Relaxed structures: P21/m HfS3(001) on P3221 SiO2(10-11)

4 cells of HfS3(001) on 2 of SiO2(10-11), with [100] along [1-210]; the film is strained by −4.3% and −4.8% in the plane and +3.0% along its normal. The learned potential PET-MAD placed the film on the substrate, for up to three pairs of terminations. DFT then relaxed up to 6 Å on each side of the interface, with the rest of the substrate held and the rest of the film rigid, and the same atoms of each slab alone.

The interface (24 Hf, 72 O, 72 S and 36 Si atoms), relaxed in r2SCAN+rVV10:
204
Lattice="4.874 0 0 0 13.6808 0 0 0 60.48" pbc="T T F"
O 3.217 0.142 7.847
O 0.78 6.982 7.847
O 3.18 5.485 7.994
O 0.743 12.325 7.994
Si 2.142 6.693 8.457
Si 4.579 13.533 8.457
O 1.702 3.316 8.579
O 4.139 10.157 8.579
Si 2.88 4.304 9.037
Si 0.443 11.144 9.037
O 0.51 1.047 9.191
O 2.947 7.887 9.191
Si 0.67 2.579 9.584
O 4.133 3.442 9.601
Si 3.107 9.419 9.584
O 1.696 10.282 9.601
O 1.983 5.482 10.036
O 4.42 12.323 10.036
O 1.455 2.608 11.034
O 3.892 9.449 11.034
O 3.413 0.697 11.405
Si 1.172 5.924 11.426
O 0.976 7.538 11.405
Si 3.609 12.764 11.426
O 4.59 5.261 11.627
O 2.153 12.101 11.627
Si 2.519 1.904 12.044
Si 0.082 8.745 12.044
O 3.544 3.045 12.623
O 2.13 5.372 12.602
O 1.107 9.886 12.623
O 4.567 12.213 12.602
Si 3.569 4.657 12.749
Si 1.132 11.497 12.749
O 1.675 1.264 13.259
O 4.112 8.105 13.259
O 4.112 5.041 14.218
O 1.675 11.881 14.218
Si 1.132 1.648 14.728
Si 3.569 8.488 14.728
O 4.529 1.033 14.923
O 1.107 3.26 14.854
O 2.092 7.874 14.923
O 3.544 10.1 14.854
Si 0.173 4.455 15.399
Si 2.61 11.295 15.399
O 2.092 1.036 15.876
O 1.107 5.65 15.944
O 4.529 7.876 15.876
O 3.544 12.49 15.944
Si 3.569 0.421 16.071
Si 1.132 7.262 16.071
O 4.112 3.869 16.581
O 1.675 10.709 16.581
O 4.112 0.805 17.539
O 1.675 7.645 17.539
Si 3.569 4.253 18.049
Si 1.132 11.093 18.049
O 2.092 3.638 18.244
O 3.544 5.864 18.176
O 4.529 10.478 18.244
O 1.107 12.705 18.176
Si 0.173 0.219 18.721
Si 2.61 7.059 18.721
O 4.529 3.641 19.197
O 2.092 10.481 19.197
O 1.107 1.414 19.266
O 3.544 8.255 19.266
Si 1.132 3.026 19.392
Si 3.569 9.866 19.392
O 1.675 6.474 19.902
O 4.112 13.314 19.902
O 1.675 3.41 20.861
O 4.112 10.25 20.861
Si 3.589 0.028 21.378
Si 1.152 6.872 21.376
O 3.565 1.64 21.506
O 1.141 8.485 21.496
O 4.535 6.309 21.596
O 2.106 13.127 21.605
Si 2.644 2.857 22.026
Si 0.201 9.683 22.025
O 3.611 4.042 22.52
O 2.1 6.237 22.523
O 1.153 10.873 22.541
O 4.545 13.089 22.527
Si 3.588 5.644 22.721
Si 1.15 12.474 22.731
O 1.73 2.373 23.27
O 4.159 9.162 23.253
O 4.082 5.956 24.216
O 1.645 12.787 24.228
Si 1.565 2.757 24.83
Si 4.009 9.582 24.808
O 3.57 11.127 24.915
O 1.085 4.28 25
O 0.523 1.704 25.443
Si 0.172 5.534 25.436
Si 2.645 12.346 25.412
O 2.968 8.565 25.478
O 0.56 9.42 25.547
O 2.98 2.57 25.586
O 1.103 6.799 25.756
O 3.541 13.626 25.772
Si 3.985 1.436 26.133
Si 1.534 8.288 26.148
O 4.01 5.159 26.653
O 1.696 11.884 26.661
S 1.615 1.513 28.236
S 1.627 4.976 28.222
S 4.289 8.352 28.223
S 4.296 11.808 28.224
S 4.009 1.558 28.283
S 4.052 5.001 28.297
S 1.904 8.397 28.266
S 1.875 11.831 28.307
Hf 0.524 3.248 29.683
Hf 0.54 6.685 29.727
Hf 0.514 10.084 29.686
Hf 0.491 13.522 29.722
S 2.951 3.269 30.715
S 2.966 6.682 30.735
S 2.959 10.104 30.716
S 2.94 13.519 30.735
S 0.506 1.56 31.645
S 0.512 4.96 31.64
S 0.525 8.398 31.646
S 0.52 11.796 31.64
Hf 2.953 1.552 32.622
Hf 2.953 4.973 32.622
Hf 2.953 8.393 32.622
Hf 2.953 11.813 32.622
S 1.91 3.237 34.221
S 3.985 3.282 34.228
S 1.91 6.657 34.221
S 3.985 6.702 34.228
S 1.91 10.078 34.221
S 3.985 10.122 34.228
S 1.91 13.498 34.221
S 3.985 13.542 34.228
S 3.217 1.541 37.36
S 0.415 1.57 37.35
S 0.415 4.99 37.35
S 3.217 4.961 37.36
S 0.415 8.41 37.35
S 3.217 8.381 37.36
S 0.415 11.831 37.35
S 3.217 11.801 37.36
Hf 4.258 3.265 38.96
Hf 4.258 6.685 38.96
Hf 4.258 10.105 38.96
Hf 4.258 13.525 38.96
S 1.823 3.263 39.903
S 1.823 6.683 39.903
S 1.823 10.103 39.903
S 1.823 13.523 39.903
S 4.261 1.554 40.866
S 4.261 4.975 40.866
S 4.261 8.395 40.866
S 4.261 11.815 40.866
Hf 1.826 1.552 41.811
Hf 1.826 4.973 41.811
Hf 1.826 8.393 41.811
Hf 1.826 11.813 41.811
S 0.783 3.237 43.411
S 2.858 3.282 43.417
S 0.783 6.657 43.411
S 2.858 6.702 43.417
S 0.783 10.078 43.411
S 2.858 10.122 43.417
S 0.783 13.498 43.411
S 2.858 13.542 43.417
S 2.089 1.541 46.55
S 4.161 1.57 46.54
S 2.089 4.961 46.55
S 4.161 4.99 46.54
S 2.089 8.381 46.55
S 4.161 8.41 46.54
S 2.089 11.801 46.55
S 4.161 11.831 46.54
Hf 3.131 3.265 48.15
Hf 3.131 6.685 48.15
Hf 3.131 10.105 48.15
Hf 3.131 13.525 48.15
S 0.695 3.265 49.085
S 0.695 6.686 49.085
S 0.695 10.106 49.085
S 0.695 13.526 49.085
S 3.131 1.556 50.046
S 3.131 4.976 50.046
S 3.131 8.396 50.046
S 3.131 11.816 50.046
Hf 0.695 1.554 50.987
Hf 0.695 4.974 50.987
Hf 0.695 8.395 50.987
Hf 0.695 11.815 50.987
S 1.724 3.278 52.594
S 4.522 3.252 52.581
S 1.724 6.698 52.594
S 4.522 6.672 52.581
S 1.724 10.118 52.594
S 4.522 10.092 52.581
S 1.724 13.538 52.594
S 4.522 13.512 52.581

The strained slab of P21/m HfS3(001) alone (24 Hf and 72 S atoms), relaxed in r2SCAN+rVV10:
96
Lattice="4.874 0 0 0 13.6808 0 0 0 38.4" pbc="T T F"
S 1.535 1.563 6.965
S 4.323 1.574 6.985
S 1.543 4.983 6.972
S 4.33 4.994 6.977
S 1.537 8.404 6.967
S 4.325 8.414 6.983
S 1.547 11.824 6.978
S 4.335 11.835 6.972
Hf 0.501 3.279 8.574
Hf 0.501 6.699 8.574
Hf 0.501 10.119 8.574
Hf 0.501 13.539 8.574
S 2.938 3.278 9.528
S 2.938 6.699 9.528
S 2.938 10.119 9.528
S 2.938 13.539 9.528
S 0.503 1.569 10.488
S 0.503 4.989 10.488
S 0.503 8.409 10.488
S 0.502 11.829 10.488
Hf 2.94 1.569 11.44
Hf 2.94 4.99 11.44
Hf 2.94 8.41 11.44
Hf 2.94 11.83 11.44
S 1.897 3.254 13.039
S 3.972 3.299 13.046
S 1.897 6.675 13.039
S 3.972 6.719 13.046
S 1.897 10.095 13.039
S 3.972 10.139 13.046
S 1.897 13.515 13.039
S 3.972 13.559 13.046
S 0.401 1.587 16.169
S 3.203 1.558 16.178
S 0.401 5.007 16.169
S 3.203 4.978 16.178
S 0.401 8.428 16.169
S 3.203 8.398 16.178
S 0.401 11.848 16.169
S 3.203 11.818 16.178
Hf 4.245 3.282 17.778
Hf 4.245 6.702 17.778
Hf 4.245 10.122 17.778
Hf 4.245 13.542 17.778
S 1.809 3.28 18.721
S 1.809 6.7 18.721
S 1.809 10.12 18.721
S 1.809 13.54 18.721
S 4.248 1.571 19.684
S 4.248 4.992 19.684
S 4.248 8.412 19.684
S 4.248 11.832 19.684
Hf 1.812 1.569 20.63
Hf 1.812 4.99 20.63
Hf 1.812 8.41 20.63
Hf 1.812 11.83 20.63
S 0.769 3.254 22.229
S 2.845 3.299 22.236
S 0.769 6.675 22.229
S 2.845 6.719 22.236
S 0.769 10.095 22.229
S 2.845 10.139 22.236
S 0.769 13.515 22.229
S 2.845 13.559 22.236
S 2.076 1.558 25.368
S 4.148 1.587 25.358
S 2.076 4.978 25.368
S 4.148 5.007 25.358
S 2.076 8.398 25.368
S 4.148 8.428 25.358
S 2.076 11.818 25.368
S 4.148 11.848 25.358
Hf 3.117 3.282 26.968
Hf 3.117 6.702 26.968
Hf 3.117 10.122 26.968
Hf 3.117 13.542 26.968
S 0.681 3.282 27.903
S 0.681 6.703 27.903
S 0.681 10.123 27.903
S 0.681 13.543 27.903
S 3.118 1.573 28.864
S 3.118 4.993 28.864
S 3.118 8.413 28.864
S 3.118 11.833 28.864
Hf 0.682 1.571 29.805
Hf 0.682 4.991 29.805
Hf 0.682 8.412 29.805
Hf 0.682 11.832 29.805
S 1.711 3.295 31.413
S 4.509 3.269 31.4
S 1.711 6.715 31.413
S 4.509 6.689 31.4
S 1.711 10.135 31.413
S 4.509 10.109 31.4
S 4.509 13.529 31.4
S 1.711 13.555 31.413

The interface (24 Hf, 72 O, 72 S and 36 Si atoms), relaxed in r2SCAN+rVV10:
204
Lattice="4.874 0 0 0 13.6808 0 0 0 60.48" pbc="T T F"
O 4.256 2.595 6.515
O 1.819 9.435 6.515
Si 3.633 3.105 7.808
Si 1.196 9.945 7.808
O 3.651 4.836 8.008
O 1.214 11.677 8.008
O 2.072 2.795 8.196
O 4.509 9.635 8.196
Si 3.029 5.871 8.971
Si 0.592 12.712 8.971
O 1.151 0.482 9.066
O 3.588 7.322 9.066
O 4.458 2.668 9.204
O 2.021 9.509 9.204
Si 1.095 2.146 9.257
Si 3.532 8.986 9.257
O 1.733 5.514 9.813
O 4.17 12.354 9.813
O 1.631 2.411 10.765
O 4.068 9.251 10.765
Si 1.123 5.906 11.287
Si 3.56 12.747 11.287
O 3.544 0.659 11.39
O 4.487 5.304 11.382
O 1.107 7.499 11.39
O 2.05 12.145 11.382
Si 2.595 1.862 11.916
Si 0.158 8.702 11.916
O 2.075 5.252 12.402
O 4.512 12.092 12.402
O 3.544 3.045 12.461
O 1.107 9.886 12.461
Si 3.569 4.657 12.588
Si 1.132 11.497 12.588
O 1.675 1.264 13.098
O 4.112 8.105 13.098
O 4.112 5.041 14.056
O 1.675 11.881 14.056
Si 1.132 1.648 14.566
Si 3.569 8.488 14.566
O 1.107 3.26 14.693
O 3.544 10.1 14.693
O 4.529 1.033 14.761
O 2.092 7.874 14.761
Si 0.173 4.455 15.238
Si 2.61 11.295 15.238
O 2.092 1.036 15.714
O 4.529 7.876 15.714
O 1.107 5.65 15.783
O 3.544 12.49 15.783
Si 3.569 0.421 15.91
Si 1.132 7.262 15.91
O 4.112 3.869 16.419
O 1.675 10.709 16.419
O 4.112 0.805 17.378
O 1.675 7.645 17.378
Si 3.569 4.253 17.888
Si 1.132 11.093 17.888
O 3.544 5.864 18.014
O 1.107 12.705 18.014
O 2.092 3.638 18.083
O 4.529 10.478 18.083
Si 0.173 0.219 18.559
Si 2.61 7.059 18.559
O 4.529 3.641 19.036
O 2.092 10.481 19.036
O 1.107 1.414 19.104
O 3.544 8.255 19.104
Si 1.132 3.026 19.231
Si 3.569 9.866 19.231
O 1.675 6.474 19.741
O 4.112 13.314 19.741
O 1.675 3.41 20.699
O 4.112 10.25 20.699
Si 3.484 0.074 21.146
Si 1.049 6.914 21.148
O 4.402 6.374 21.246
O 1.962 13.215 21.245
O 3.552 1.653 21.36
O 1.111 8.493 21.362
Si 2.616 2.872 21.9
Si 0.176 9.71 21.904
O 3.615 4.094 22.224
O 1.179 10.931 22.224
O 1.964 6.227 22.442
O 4.396 13.059 22.438
Si 3.59 5.66 22.459
Si 1.151 12.497 22.456
O 1.736 2.437 23.148
O 4.173 9.28 23.157
O 4.388 6.061 23.79
O 1.948 12.893 23.788
Si 1.08 6.074 24.206
Si 3.514 12.91 24.199
O 1.739 4.672 24.508
O 4.177 11.513 24.514
Si 1.396 3.052 24.66
Si 3.844 9.89 24.675
O 3.991 0.525 24.865
O 4.702 2.946 24.889
O 1.562 7.357 24.892
O 2.281 9.775 24.928
O 2.343 2.364 25.708
O 4.795 9.206 25.721
Si 3.903 1.881 25.922
Si 1.476 8.712 25.959
O 4.5 1.611 27.285
O 2.039 8.435 27.335
S 0.859 3.398 29.549
S 3.819 6.807 29.495
S 3.795 10.24 29.512
S 0.862 13.64 29.558
S 3.657 3.393 29.673
S 1.023 6.799 29.72
S 1.003 10.236 29.694
S 3.661 13.649 29.677
Hf 4.749 1.68 31.2
Hf 4.754 5.104 31.21
Hf 4.765 8.519 31.189
Hf 4.754 11.938 31.211
S 2.313 1.681 32.164
S 2.317 5.101 32.171
S 2.325 8.522 32.162
S 2.317 11.941 32.171
S 4.756 3.389 33.13
S 4.753 6.819 33.128
S 4.753 10.222 33.128
S 4.756 13.654 33.131
Hf 2.318 3.39 34.082
Hf 2.318 6.81 34.082
Hf 2.318 10.23 34.082
Hf 2.318 13.65 34.082
S 1.275 1.705 35.682
S 3.35 1.661 35.688
S 1.275 5.125 35.682
S 3.35 5.081 35.688
S 1.275 8.545 35.682
S 3.35 8.501 35.688
S 3.35 11.921 35.688
S 1.275 11.966 35.682
S 2.581 3.401 38.821
S 4.654 3.372 38.811
S 2.581 6.822 38.821
S 4.654 6.792 38.811
S 2.581 10.242 38.821
S 4.654 10.213 38.811
S 4.654 13.633 38.811
S 2.581 13.662 38.821
Hf 3.623 1.677 40.421
Hf 3.623 5.098 40.421
Hf 3.623 8.518 40.421
Hf 3.623 11.938 40.421
S 1.188 1.68 41.364
S 1.188 5.1 41.364
S 1.188 8.52 41.364
S 1.188 11.94 41.364
S 3.626 3.388 42.327
S 3.626 6.808 42.327
S 3.626 10.228 42.327
S 3.626 13.648 42.327
Hf 1.191 3.39 43.272
Hf 1.191 6.81 43.272
Hf 1.191 10.23 43.272
Hf 1.191 13.65 43.272
S 0.148 1.705 44.871
S 2.223 1.661 44.878
S 0.148 5.125 44.871
S 2.223 5.081 44.878
S 0.148 8.545 44.871
S 2.223 8.501 44.878
S 2.223 11.921 44.878
S 0.148 11.966 44.871
S 1.454 3.401 48.011
S 3.526 3.372 48.001
S 1.454 6.822 48.011
S 3.526 6.792 48.001
S 1.454 10.242 48.011
S 3.526 10.213 48.001
S 3.526 13.633 48.001
S 1.454 13.662 48.011
Hf 2.495 1.677 49.61
Hf 2.495 5.098 49.61
Hf 2.495 8.518 49.61
Hf 2.495 11.938 49.61
S 0.059 1.677 50.545
S 0.059 5.097 50.545
S 0.059 8.517 50.545
S 0.059 11.937 50.545
S 2.496 3.387 51.507
S 2.496 6.807 51.507
S 2.496 10.227 51.507
S 2.496 13.647 51.507
Hf 0.06 3.388 52.447
Hf 0.06 6.808 52.447
Hf 0.06 10.228 52.447
Hf 0.06 13.649 52.447
S 3.887 1.69 54.042
S 3.887 5.111 54.042
S 3.887 8.531 54.042
S 3.887 11.951 54.042
S 1.089 1.664 54.055
S 1.089 5.085 54.055
S 1.089 8.505 54.055
S 1.089 11.925 54.055
